Relaxed surfaces of HfAl4C4 (P-3m1)

Miller indices refer to the conventional cell with roughly a = 3.3 Å, c = 21.9 Å. A slab's termination, or an adsorbate's site, needn't be the most stable one. Unless it was free, the lattice is the bulk crystal's, which may come from another functional.

A (01-12) slab (32 Al, 32 C and 8 Hf atoms), relaxed in r2SCAN:
72
Lattice="3.326 0 0 0 22.6682 0 0 0 27.0904" pbc="T T F"
Al 0 17.84 7.749
C 0 15.954 7.953
C 1.663 18.892 8.286
Al 0 14.087 8.501
Al 1.663 9.487 8.905
Al 1.663 16.012 8.936
Hf 0 20.437 8.986
C 1.663 7.619 9.119
C 1.663 13.651 9.372
C 0 10.561 9.51
C 1.663 21.903 9.494
Al 1.663 5.749 9.656
Al 1.663 11.813 9.988
Hf 0 0.771 10.089
Al 0 7.683 10.114
Al 1.663 18.46 10.372
C 0 5.322 10.529
C 1.663 2.255 10.588
C 1.663 16.587 10.817
C 0 19.57 11.034
Al 0 3.445 11.089
Al 1.663 14.513 11.222
Al 0 10.16 11.535
Hf 1.663 21.142 11.658
Al 0 16.508 11.842
C 0 8.281 11.986
C 0 0.004 12.173
C 1.663 11.357 12.175
C 0 14.394 12.272
Al 0 6.191 12.382
Hf 1.663 1.563 12.741
Al 0 12.542 12.824
Al 1.663 8.191 13.004
Al 0 19.157 13.135
C 0 3.117 13.296
C 1.663 6.096 13.431
C 0 17.304 13.66
C 1.663 20.283 13.794
Al 1.663 4.244 13.955
Al 0 15.209 14.087
Al 1.663 10.858 14.266
Hf 0 21.837 14.349
Al 1.663 17.209 14.709
C 1.663 9.007 14.819
C 1.663 0.728 14.917
C 0 12.043 14.916
C 1.663 15.119 15.104
Al 1.663 6.892 15.249
Hf 0 2.258 15.432
Al 1.663 13.24 15.555
Al 0 8.887 15.868
Al 1.663 19.955 16.002
C 1.663 3.83 16.057
C 0 6.813 16.273
C 0 21.145 16.503
C 1.663 18.078 16.561
Al 0 4.94 16.719
Al 1.663 15.717 16.976
Hf 1.663 22.629 17.002
Al 0 11.587 17.102
Al 0 17.651 17.435
C 0 1.497 17.596
C 1.663 12.839 17.58
C 0 9.749 17.718
C 0 15.782 17.972
Hf 1.663 2.963 18.104
Al 0 7.388 18.154
Al 0 13.914 18.186
Al 1.663 9.313 18.59
C 0 4.509 18.804
C 1.663 7.447 19.137
Al 1.663 5.56 19.341

A (0001) slab (8 Al, 8 C and 2 Hf atoms), relaxed in r2SCAN with the first 10 atoms held:
18
Lattice="3.326 0 0 -1.663 2.8804 0 0 0 35.0917" pbc="T T F"
Al 0 1.92 11.753
C 0 1.92 13.668
Al 0 0 14.015
Al 0 1.92 15.847
C 0 0 16.171
Al 0 0 18.102
C 0 1.92 19.018
Hf 1.663 0.96 20.386
C 0 0 21.719
Hf 0 1.92 23.053
Al 0 0 7.593
C 1.663 0.96 7.818
Al 1.663 0.96 9.758
C 0 0 10.757
C 1.663 0.96 24.425
Al 0 0 25.34
C 0 0 27.298
Al 1.663 0.96 27.507
